Relaxed structures: Au3O4

Films of Au3O4 were cut with (001) or (010) faces. Each has the bulk's composition, and bare surfaces. The in-plane lattice was held at the bulk's, and all atoms relaxed.

Au3O4 (P21/c), relaxed in PBEsol:
{"group": "P2_1/c", "cell": {"a": 3.949, "b": 9.047, "c": 5.635, "beta": 106.01}, "sites": [["Au", "2a", 0, 0, 0], ["Au", "4e", 0.279, 0.6367, 0.0529], ["O", "4e", 0.0551, 0.6911, 0.3302], ["O", "4e", 0.4487, 0.5462, 0.7701]]}

Au3O4 (P21/c), relaxed in r2SCAN+rVV10:
{"group": "P2_1/c", "cell": {"a": 3.843, "b": 9.088, "c": 5.688, "beta": 105.84}, "sites": [["Au", "2a", 0, 0, 0], ["Au", "4e", 0.2781, 0.6377, 0.0524], ["O", "4e", 0.0531, 0.6907, 0.3315], ["O", "4e", 0.4532, 0.5466, 0.772]]}

The (001) surface of Au3O4 (P21/c), 8.1 Å film, relaxed in r2SCAN:
21
Lattice="3.9307 0 0 0 9.1008 0 0 0 20.9069" pbc="T T F"
O 0.376 4.921 6.623
O 2.593 7.165 6.886
Au 0.967 3.22 7.421
Au 2.145 8.881 7.659
Au 3.288 5.785 8.073
O 1.603 1.593 8.427
O 0.091 4.259 9.196
O 3.717 8.634 9.226
O 2.054 6.361 9.655
Au 0.508 1.209 10.091
Au 1.611 4.55 10.453
Au 2.713 7.892 10.816
O 1.167 2.74 11.252
O 3.435 0.467 11.681
O 3.13 4.841 11.71
O 1.619 7.507 12.48
Au 3.864 3.316 12.834
Au 1.076 0.22 13.248
Au 2.254 5.881 13.485
O 0.628 1.936 14.02
O 2.845 4.18 14.284

The (001) surface of Au3O4 (P21/c), 8.1 Å film, relaxed in PBEsol:
21
Lattice="3.9493 0 0 0 9.0461 0 0 0 20.9069" pbc="T T F"
O 0.399 4.906 6.661
O 2.584 7.103 6.901
Au 0.967 3.197 7.418
Au 2.112 8.809 7.651
Au 3.3 5.75 8.103
O 1.549 1.556 8.378
O 0.078 4.252 9.232
O 3.72 8.572 9.232
O 2.058 6.33 9.659
Au 0.511 1.193 10.083
Au 1.618 4.523 10.453
Au 2.726 7.853 10.824
O 1.179 2.716 11.248
O 3.465 0.474 11.675
O 3.159 4.794 11.675
O 1.687 7.49 12.529
Au 3.886 3.296 12.804
Au 1.125 0.238 13.256
Au 2.27 5.849 13.489
O 0.653 1.943 14.005
O 2.837 4.14 14.246

The (001) surface of Au3O4 (P21/c), 8.1 Å film, relaxed in r2SCAN+rVV10:
21
Lattice="3.8435 0 0 0 9.0863 0 0 0 20.9069" pbc="T T F"
O 0.385 4.9 6.615
O 2.542 7.16 6.868
Au 0.985 3.21 7.431
Au 2.12 8.873 7.655
Au 3.208 5.769 8.058
O 1.629 1.6 8.452
O 0.064 4.228 9.189
O 3.66 8.615 9.228
O 1.983 6.351 9.642
Au 0.513 1.212 10.1
Au 1.575 4.543 10.453
Au 2.637 7.875 10.807
O 1.167 2.735 11.265
O 3.333 0.471 11.679
O 3.086 4.858 11.718
O 1.521 7.487 12.455
Au 3.785 3.317 12.849
Au 1.03 0.213 13.252
Au 2.165 5.876 13.476
O 0.608 1.926 14.039
O 2.764 4.186 14.291

The (010) surface of Au3O4 (P21/c), 13.6 Å film, relaxed in r2SCAN:
21
Lattice="5.6956 0.0229 0 -1.0855 3.7778 0 0 0 25.5062" pbc="T T F"
O 2.822 3.706 6.644
Au 4.587 2.996 7.098
O 0.673 2.168 7.829
Au 2.869 0.035 8.298
O 3.84 1.664 8.891
Au -0.043 1.129 9.476
O 1.751 0.265 10.001
O 4.649 0.289 11.04
Au 2.804 1.119 11.502
O 1.035 1.714 12.357
Au 0 0 12.753
O 3.575 2.087 13.149
Au 1.806 2.682 14.004
O -0.039 3.512 14.467
O 2.859 3.536 15.505
Au 4.653 2.671 16.03
O 0.77 2.137 16.615
Au 1.741 3.765 17.208
O 3.937 1.633 17.678
Au 0.024 0.805 18.408
O 1.788 0.095 18.862

The (010) surface of Au3O4 (P21/c), 13.6 Å film, relaxed in PBEsol:
21
Lattice="5.6348 -0.0004 0 -1.0894 3.7961 0 0 0 25.5062" pbc="T T F"
O 2.801 3.748 6.666
Au 4.533 3.008 7.146
O 0.658 2.181 7.832
Au 2.837 0.034 8.311
O 3.783 1.661 8.917
Au -0.043 1.119 9.483
O 1.726 0.231 10.008
O 4.596 0.243 11.04
Au 2.774 1.096 11.511
O 1.009 1.72 12.352
Au 0 0 12.753
O 3.537 2.076 13.154
Au 1.772 2.699 13.995
O -0.051 3.553 14.466
O 2.82 3.565 15.498
Au 4.589 2.677 16.023
O 0.763 2.135 16.589
Au 1.709 3.761 17.195
O 3.887 1.615 17.674
Au 0.012 0.787 18.36
O 1.745 0.048 18.84

The (010) surface of Au3O4 (P21/c), 13.6 Å film, relaxed in r2SCAN+rVV10:
21
Lattice="5.6879 0.0377 0 -1.0738 3.6905 0 0 0 25.5062" pbc="T T F"
O 2.83 3.665 6.64
Au 4.596 2.943 7.083
O 0.683 2.095 7.817
Au 2.868 0.042 8.298
O 3.831 1.66 8.919
Au -0.044 1.092 9.481
O 1.749 0.232 10
O 4.646 0.265 11.039
Au 2.801 1.086 11.5
O 1.036 1.7 12.346
Au 0 0 12.753
O 3.578 2.028 13.161
Au 1.813 2.642 14.006
O -0.032 3.463 14.468
O 2.865 3.496 15.506
Au 4.658 2.636 16.025
O 0.783 2.068 16.587
Au 1.747 3.686 17.208
O 3.931 1.633 17.689
Au 0.018 0.785 18.423
O 1.784 0.064 18.866
